Relaxed point defects in NdPt (Pnma)

Each is one defect in a periodic cell, named by the atoms that it adds and removes. Nearby atoms may have rearranged, and its site needn't be the most stable one. Unless it was free, the lattice is the bulk crystal's, which may come from another functional.

One interstitial H atom (HNd8Pt8), relaxed in r2SCAN with the lattice free:
17
Lattice="-0.024 0.0001 -11.4938 0.0372 -4.5655 17.2407 -7.4539 0.0015 -17.256" pbc="T T T"
Pt -4.057 -1.17 -16.4
Nd -5.064 -1.188 -13.6
Pt -7.083 -3.456 -13.517
Nd -6.054 -3.436 -10.742
Pt -4.016 -1.187 -10.664
Nd -5.063 -1.175 -7.862
Pt -7.073 -3.505 -7.838
Nd -1.344 -1.159 -6.559
Nd -6.002 -3.478 -5.008
Pt -0.309 -1.167 -3.782
Nd -2.332 -3.456 -3.724
Pt -3.36 -3.463 -0.932
Nd -1.334 -1.17 -0.902
H -0.623 -2.368 0.938
Nd -2.356 -3.483 2.044
Pt -0.272 -1.12 2.023
Pt -3.348 -3.459 4.831
